Relaxed structures from a DFT study of MoSi2 (I4/mmm); C11b structure, in uniaxial strain normal to (110)

They can include metastable forms, forms that only their symmetry keeps from distorting, and reference structures, such as a clean host or a free molecule. Many lattices were held, and may come from another functional.

The crystal (MoSi2), relaxed in r2SCAN with its uniaxial tensile strain held at 1.2% and no other strain:
{"group": "Fmmm", "cell": {"a": 4.528, "b": 4.583, "c": 7.817}, "sites": [["Mo", "4a", 0, 0, 0], ["Si", "8i", 0, 0, 0.3354]]}

The crystal (MoSi2), relaxed in r2SCAN with its uniaxial tensile strain held at 3% and no other strain:
{"group": "Fmmm", "cell": {"a": 4.528, "b": 4.664, "c": 7.817}, "sites": [["Mo", "4a", 0, 0, 0], ["Si", "8i", 0, 0, 0.3357]]}

The crystal (MoSi2), relaxed in r2SCAN with its uniaxial tensile strain held at 6% and no other strain:
{"group": "Fmmm", "cell": {"a": 4.528, "b": 4.8, "c": 7.817}, "sites": [["Mo", "4a", 0, 0, 0], ["Si", "8i", 0, 0, 0.3358]]}

The crystal (MoSi2), relaxed in r2SCAN with its uniaxial tensile strain held at 9% and no other strain:
{"group": "Fmmm", "cell": {"a": 4.528, "b": 4.936, "c": 7.817}, "sites": [["Mo", "4a", 0, 0, 0], ["Si", "8i", 0, 0, 0.336]]}

The crystal (MoSi2), relaxed in r2SCAN with its uniaxial tensile strain held at 12% and no other strain:
{"group": "Fmmm", "cell": {"a": 4.528, "b": 5.072, "c": 7.817}, "sites": [["Mo", "4a", 0, 0, 0], ["Si", "8i", 0, 0, 0.336]]}

The crystal (MoSi2), relaxed in r2SCAN with its uniaxial tensile strain held at 15% and no other strain:
{"group": "Fmmm", "cell": {"a": 4.528, "b": 5.208, "c": 7.817}, "sites": [["Mo", "4a", 0, 0, 0], ["Si", "8i", 0, 0, 0.336]]}

The crystal (MoSi2), relaxed in r2SCAN with its uniaxial tensile strain held at 18% and no other strain:
{"group": "Fmmm", "cell": {"a": 4.528, "b": 5.343, "c": 7.817}, "sites": [["Mo", "4a", 0, 0, 0], ["Si", "8i", 0, 0, 0.336]]}

The crystal (MoSi2), relaxed in r2SCAN with its uniaxial tensile strain held at 24% and no other strain:
{"group": "Fmmm", "cell": {"a": 4.528, "b": 5.615, "c": 7.817}, "sites": [["Mo", "4a", 0, 0, 0], ["Si", "8i", 0, 0, 0.3359]]}

The crystal (MoSi2), relaxed in r2SCAN with its uniaxial tensile strain held at 27% and no other strain:
{"group": "Fmmm", "cell": {"a": 4.528, "b": 5.751, "c": 7.817}, "sites": [["Mo", "4a", 0, 0, 0], ["Si", "8i", 0, 0, 0.3358]]}

The crystal (MoSi2), relaxed in r2SCAN with its uniaxial tensile strain held at 21% and no other strain:
{"group": "Fmmm", "cell": {"a": 4.528, "b": 5.479, "c": 7.817}, "sites": [["Mo", "4a", 0, 0, 0], ["Si", "8i", 0, 0, 0.3359]]}

The crystal (MoSi2), relaxed in PBEsol with its uniaxial tensile strain held at 1.2% and no other strain:
{"group": "Fmmm", "cell": {"a": 4.514, "b": 4.568, "c": 7.824}, "sites": [["Mo", "4a", 0, 0, 0], ["Si", "8i", 0, 0, 0.3352]]}

The crystal (MoSi2), relaxed in PBEsol with its uniaxial tensile strain held at 3% and no other strain:
{"group": "Fmmm", "cell": {"a": 4.514, "b": 4.649, "c": 7.824}, "sites": [["Mo", "4a", 0, 0, 0], ["Si", "8i", 0, 0, 0.3354]]}

The crystal (MoSi2), relaxed in PBEsol with its uniaxial tensile strain held at 6% and no other strain:
{"group": "Fmmm", "cell": {"a": 4.514, "b": 4.785, "c": 7.824}, "sites": [["Mo", "4a", 0, 0, 0], ["Si", "8i", 0, 0, 0.3355]]}

The crystal (MoSi2), relaxed in PBEsol with its uniaxial tensile strain held at 9% and no other strain:
{"group": "Fmmm", "cell": {"a": 4.514, "b": 4.92, "c": 7.824}, "sites": [["Mo", "4a", 0, 0, 0], ["Si", "8i", 0, 0, 0.3356]]}

The crystal (MoSi2), relaxed in PBEsol with its uniaxial tensile strain held at 12% and no other strain:
{"group": "Fmmm", "cell": {"a": 4.514, "b": 5.056, "c": 7.824}, "sites": [["Mo", "4a", 0, 0, 0], ["Si", "8i", 0, 0, 0.3355]]}

The crystal (MoSi2), relaxed in PBEsol with its uniaxial tensile strain held at 15% and no other strain:
{"group": "Fmmm", "cell": {"a": 4.514, "b": 5.191, "c": 7.824}, "sites": [["Mo", "4a", 0, 0, 0], ["Si", "8i", 0, 0, 0.3355]]}

The crystal (MoSi2), relaxed in PBEsol with its uniaxial tensile strain held at 18% and no other strain:
{"group": "Fmmm", "cell": {"a": 4.514, "b": 5.326, "c": 7.824}, "sites": [["Mo", "4a", 0, 0, 0], ["Si", "8i", 0, 0, 0.3354]]}

The crystal (MoSi2), relaxed in PBEsol with its uniaxial tensile strain held at 24% and no other strain:
{"group": "Fmmm", "cell": {"a": 4.514, "b": 5.597, "c": 7.824}, "sites": [["Mo", "4a", 0, 0, 0], ["Si", "8i", 0, 0, 0.3352]]}

The crystal (MoSi2), relaxed in PBEsol with its uniaxial tensile strain held at 27% and no other strain:
{"group": "Fmmm", "cell": {"a": 4.514, "b": 5.733, "c": 7.824}, "sites": [["Mo", "4a", 0, 0, 0], ["Si", "8i", 0, 0, 0.335]]}

The crystal (MoSi2), relaxed in PBEsol with its uniaxial tensile strain held at 30% and no other strain:
{"group": "Fmmm", "cell": {"a": 4.514, "b": 5.868, "c": 7.824}, "sites": [["Mo", "4a", 0, 0, 0], ["Si", "8i", 0, 0, 0.3348]]}

The crystal (MoSi2), relaxed in PBEsol with its uniaxial tensile strain held at 21% and no other strain:
{"group": "Fmmm", "cell": {"a": 4.514, "b": 5.462, "c": 7.824}, "sites": [["Mo", "4a", 0, 0, 0], ["Si", "8i", 0, 0, 0.3353]]}

The crystal (MoSi2), relaxed in RPBE with its uniaxial tensile strain held at 1.2% and no other strain:
{"group": "Fmmm", "cell": {"a": 4.567, "b": 4.622, "c": 7.899}, "sites": [["Mo", "4a", 0, 0, 0], ["Si", "8i", 0, 0, 0.3352]]}

The crystal (MoSi2), relaxed in RPBE with its uniaxial tensile strain held at 3% and no other strain:
{"group": "Fmmm", "cell": {"a": 4.567, "b": 4.704, "c": 7.899}, "sites": [["Mo", "4a", 0, 0, 0], ["Si", "8i", 0, 0, 0.3354]]}

The crystal (MoSi2), relaxed in RPBE with its uniaxial tensile strain held at 6% and no other strain:
{"group": "Fmmm", "cell": {"a": 4.567, "b": 4.841, "c": 7.899}, "sites": [["Mo", "4a", 0, 0, 0], ["Si", "8i", 0, 0, 0.3355]]}

The crystal (MoSi2), relaxed in RPBE with its uniaxial tensile strain held at 9% and no other strain:
{"group": "Fmmm", "cell": {"a": 4.567, "b": 4.978, "c": 7.899}, "sites": [["Mo", "4a", 0, 0, 0], ["Si", "8i", 0, 0, 0.3356]]}

The crystal (MoSi2), relaxed in RPBE with its uniaxial tensile strain held at 12% and no other strain:
{"group": "Fmmm", "cell": {"a": 4.567, "b": 5.115, "c": 7.899}, "sites": [["Mo", "4a", 0, 0, 0], ["Si", "8i", 0, 0, 0.3356]]}

The crystal (MoSi2), relaxed in RPBE with its uniaxial tensile strain held at 15% and no other strain:
{"group": "Fmmm", "cell": {"a": 4.567, "b": 5.252, "c": 7.899}, "sites": [["Mo", "4a", 0, 0, 0], ["Si", "8i", 0, 0, 0.3356]]}

The crystal (MoSi2), relaxed in RPBE with its uniaxial tensile strain held at 18% and no other strain:
{"group": "Fmmm", "cell": {"a": 4.567, "b": 5.389, "c": 7.899}, "sites": [["Mo", "4a", 0, 0, 0], ["Si", "8i", 0, 0, 0.3355]]}

The crystal (MoSi2), relaxed in RPBE with its uniaxial tensile strain held at 24% and no other strain:
{"group": "Fmmm", "cell": {"a": 4.567, "b": 5.663, "c": 7.899}, "sites": [["Mo", "4a", 0, 0, 0], ["Si", "8i", 0, 0, 0.3354]]}

The crystal (MoSi2), relaxed in RPBE with its uniaxial tensile strain held at 27% and no other strain:
{"group": "Fmmm", "cell": {"a": 4.567, "b": 5.8, "c": 7.899}, "sites": [["Mo", "4a", 0, 0, 0], ["Si", "8i", 0, 0, 0.3353]]}

The crystal (MoSi2), relaxed in RPBE with its uniaxial tensile strain held at 21% and no other strain:
{"group": "Fmmm", "cell": {"a": 4.567, "b": 5.526, "c": 7.899}, "sites": [["Mo", "4a", 0, 0, 0], ["Si", "8i", 0, 0, 0.3355]]}
